Relaxed crystal structures

Cs2MgGeTe4 (I-42m), relaxed in HSE06+D3:
{"group": "I-42m", "cell": {"a": 8.869, "c": 7.181}, "sites": [["Ge", "2a", 0, 0, 0], ["Mg", "2b", 0, 0, 0.5], ["Cs", "4c", 0, 0.5, 0], ["Te", "8i", 0.1604, 0.1604, 0.2284]]}

Cs2MgGeSe4 (I-42m), relaxed in HSE06+D3:
{"group": "I-42m", "cell": {"a": 8.386, "c": 6.801}, "sites": [["Ge", "2a", 0, 0, 0], ["Mg", "2b", 0, 0, 0.5], ["Cs", "4c", 0, 0.5, 0], ["Se", "8i", 0.1531, 0.1531, 0.225]]}

Cs2CaGeTe2Se2 (Fmm2), relaxed in HSE06+D3:
{"group": "Fmm2", "cell": {"a": 13.13, "b": 11.261, "c": 7.418}, "sites": [["Ge", "4a", 0, 0, 0], ["Ca", "4a", 0, 0, 0.4657], ["Cs", "8b", 0.25, 0.25, 0.9768], ["Se", "8d", 0.1471, 0, 0.1899], ["Te", "8c", 0, 0.1793, 0.7825]]}

Cs2MgGeSe4 (P42/nnm), relaxed in HSE06+D3:
{"group": "P4_2/nnm", "origin": 1, "cell": {"a": 5.639, "c": 14.758}, "sites": [["Ge", "2a", 0, 0, 0], ["Mg", "2b", 0, 0, 0.5], ["Cs", "4f", 0.75, 0.75, 0.75], ["Se", "8m", 0.2339, 0.2339, 0.0984]]}

Cs2MgGeS4 (P42/nnm), relaxed in HSE06+D3:
{"group": "P4_2/nnm", "origin": 1, "cell": {"a": 5.398, "c": 14.276}, "sites": [["Ge", "2a", 0, 0, 0], ["Mg", "2b", 0, 0, 0.5], ["Cs", "4f", 0.75, 0.75, 0.75], ["S", "8m", 0.2318, 0.2318, 0.0947]]}

Cs2ZnGeSe4 (I-42m), relaxed in HSE06+D3:
{"group": "I-42m", "cell": {"a": 8.348, "c": 6.707}, "sites": [["Ge", "2a", 0, 0, 0], ["Zn", "2b", 0, 0, 0.5], ["Cs", "4c", 0, 0.5, 0], ["Se", "8i", 0.1505, 0.1505, 0.2349]]}

Cs4CuInGe2S8 (C2), relaxed in HSEsol:
{"group": "C2", "cell": {"a": 10.168, "b": 8.562, "c": 13.382, "beta": 123.46}, "sites": [["Cu", "2a", 0, 0, 0], ["In", "2b", 0, 0.0742, 0.5], ["Ge", "4c", 0.0192, 0.1181, 0.2679], ["Cs", "2a", 0, 0.3852, 0], ["Cs", "2b", 0, 0.5652, 0.5], ["Cs", "4c", -0.0443, 0.6355, 0.2101], ["S", "4c", 0.1904, 0.2797, 0.2823], ["S", "4c", 0.8734, 1.0092, 0.0851], ["S", "4c", 0.1297, 0.9373, 0.4156], ["S", "4c", 0.8545, 0.2289, 0.3102]]}

Cs4AgAlGe2Se8 (C2), relaxed in HSE06+D3:
{"group": "C2", "cell": {"a": 10.679, "b": 8.396, "c": 13.623, "beta": 128.67}, "sites": [["Ag", "2a", 0, 0, 0], ["Al", "2b", 0, -0.0309, 0.5], ["Ge", "4c", 0.0017, -0.0191, 0.2583], ["Cs", "2a", 0, 0.5056, 0], ["Cs", "2b", 0, 0.4739, 0.5], ["Cs", "4c", -0.0368, 0.4758, 0.2343], ["Se", "4c", 0.1532, 0.1448, 0.2301], ["Se", "4c", 0.8466, 0.832, 0.0742], ["Se", "4c", 0.1509, 0.8268, 0.4511], ["Se", "4c", 0.8474, 0.1201, 0.3077]]}

Cs2CdGeSe4 (I-42m), relaxed in HSE06+D3:
{"group": "I-42m", "cell": {"a": 8.386, "c": 6.936}, "sites": [["Ge", "2a", 0, 0, 0], ["Cd", "2b", 0, 0, 0.5], ["Cs", "4c", 0, 0.5, 0], ["Se", "8i", 0.1544, 0.1544, 0.2181]]}

Cs2MgGeTe2S2 (P-421m), relaxed in HSEsol:
{"group": "P-42_1m", "cell": {"a": 8.687, "c": 6.974}, "sites": [["Ge", "2c", 0, 0.5, 0.2532], ["Mg", "2c", 0, 0.5, 0.7128], ["Cs", "4d", 0, 0, 0.2567], ["Te", "4e", 0.1599, 0.6599, 0.0114], ["S", "4e", 0.6401, 0.1401, 0.5431]]}

Rb2ZnGeSe4 (I-42m), relaxed in HSEsol:
{"group": "I-42m", "cell": {"a": 8.176, "c": 6.563}, "sites": [["Ge", "2a", 0, 0, 0], ["Zn", "2b", 0, 0, 0.5], ["Rb", "4c", 0, 0.5, 0], ["Se", "8i", 0.155, 0.155, 0.2351]]}

Cs2MgGeTe2Se2 (P-421m), relaxed in HSEsol:
{"group": "P-42_1m", "cell": {"a": 8.794, "c": 7.068}, "sites": [["Ge", "2c", 0, 0.5, 0.2518], ["Mg", "2c", 0, 0.5, 0.7267], ["Cs", "4d", 0, 0, 0.2552], ["Te", "4e", 0.1592, 0.6592, 0.016], ["Se", "4e", 0.6475, 0.1475, 0.5355]]}

Cs2MgGeTe2Se2 (P-421m), relaxed in HSE06+D3:
{"group": "P-42_1m", "cell": {"a": 8.645, "c": 7.006}, "sites": [["Ge", "2c", 0, 0.5, 0.255], ["Mg", "2c", 0, 0.5, 0.7301], ["Cs", "4d", 0, 0, 0.2562], ["Te", "4e", 0.162, 0.662, 0.0166], ["Se", "4e", 0.6506, 0.1506, 0.5303]]}

Cs2MgGeTe2Se2 (C2), relaxed in HSE06+D3:
{"group": "C2", "cell": {"a": 8.009, "b": 12.321, "c": 6.432, "beta": 115.5}, "sites": [["Cs", "2a", 0, 0, 0], ["Cs", "2b", 0, 0.7302, 0.5], ["Mg", "2a", 0, 0.3739, 0], ["Ge", "2b", 0, 0.3616, 0.5], ["Te", "4c", 0.2063, 0.2433, 0.8433], ["Se", "4c", 0.1794, 0.4743, 0.3775]]}

Cs2MgGeTe2Se2 (C2/c), relaxed in HSE06+D3:
{"group": "C2/c", "cell": {"a": 11.747, "b": 11.494, "c": 16.852, "beta": 94.96}, "sites": [["Cs", "8f", 0.4651, 0.1675, 0.1134], ["Cs", "8f", 0.2263, 0.0939, 0.6157], ["Mg", "8f", 0.127, 0.0321, 0.3216], ["Ge", "8f", 0.1051, 0.2822, 0.1631], ["Se", "4e", 0, 0.8901, 0.25], ["Se", "4e", 0, 0.4021, 0.25], ["Se", "8f", 0.2398, 0.1707, 0.2395], ["Te", "8f", 0.0225, 0.1594, 0.4338], ["Te", "8f", 0.3017, 0.9333, 0.4214]]}

Cs2MgGeTe2Se2 (Cc), relaxed in HSE06+D3:
{"group": "Cc", "cell": {"a": 11.794, "b": 11.127, "c": 17.412, "beta": 97.18}, "sites": [["Cs", "4a", 0.4651, 0.1884, 0.1134], ["Cs", "4a", 0.5758, 0.1824, 0.4119], ["Cs", "4a", 0.2413, 0.0902, 0.6285], ["Cs", "4a", 0.817, 0.0851, 0.9008], ["Mg", "4a", 0.1692, 0.0357, 0.3364], ["Mg", "4a", 0.9004, 0.0446, 0.2014], ["Ge", "4a", 0.1356, 0.2942, 0.1789], ["Ge", "4a", 0.9213, 0.2999, 0.3547], ["Se", "4a", 0.0317, 0.8946, 0.2664], ["Te", "4a", 0.0275, 0.4357, 0.2643], ["Se", "4a", 0.2733, 0.1785, 0.2531], ["Se", "4a", 0.786, 0.1814, 0.2807], ["Te", "4a", 0.0678, 0.1767, 0.4424], ["Te", "4a", 0.9956, 0.1701, 0.0881], ["Se", "4a", 0.3356, 0.9417, 0.4297], ["Te", "4a", 0.7228, 0.9521, 0.0968]]}
